Relaxed crystal structures

Pa6Ni16Si7 (Fm-3m), relaxed in r2SCAN:
{"group": "Fm-3m", "cell": {"a": 11.771}, "sites": [["Pa", "24e", 0.2844, 0, 0], ["Si", "4a", 0, 0, 0], ["Si", "24d", 0, 0.25, 0.25], ["Ni", "32f", 0.1183, 0.1183, 0.1183], ["Ni", "32f", 0.3306, 0.3306, 0.3306]]}

Ti6Ni8Be15 (Fm-3m), relaxed in r2SCAN:
{"group": "Fm-3m", "cell": {"a": 10.582}, "sites": [["Ti", "24e", 0.2929, 0, 0], ["Be", "4a", 0, 0, 0], ["Be", "24d", 0, 0.25, 0.25], ["Ni", "32f", 0.1223, 0.1223, 0.1223], ["Be", "32f", 0.3255, 0.3255, 0.3255]]}

Ti6Co8Ni8Si7 (Fm-3m), relaxed in r2SCAN:
{"group": "Fm-3m", "cell": {"a": 11.065}, "sites": [["Ti", "24e", 0.302, 0, 0], ["Si", "4a", 0, 0, 0], ["Si", "24d", 0, 0.25, 0.25], ["Ni", "32f", 0.118, 0.118, 0.118], ["Co", "32f", 0.3336, 0.3336, 0.3336]]}

Rh16Sn6Si7 (Fm-3m), relaxed in r2SCAN:
{"group": "Fm-3m", "cell": {"a": 11.991}, "sites": [["Sn", "24e", 0.2829, 0, 0], ["Si", "4a", 0, 0, 0], ["Si", "24d", 0, 0.25, 0.25], ["Rh", "32f", 0.1172, 0.1172, 0.1172], ["Rh", "32f", 0.3472, 0.3472, 0.3472]]}

Ti6Ni7Al8Si8 (Fm-3m), relaxed in r2SCAN:
{"group": "Fm-3m", "cell": {"a": 11.514}, "sites": [["Ti", "24e", 0.302, 0, 0], ["Ni", "4a", 0, 0, 0], ["Ni", "24d", 0, 0.25, 0.25], ["Al", "32f", 0.1216, 0.1216, 0.1216], ["Si", "32f", 0.3462, 0.3462, 0.3462]]}
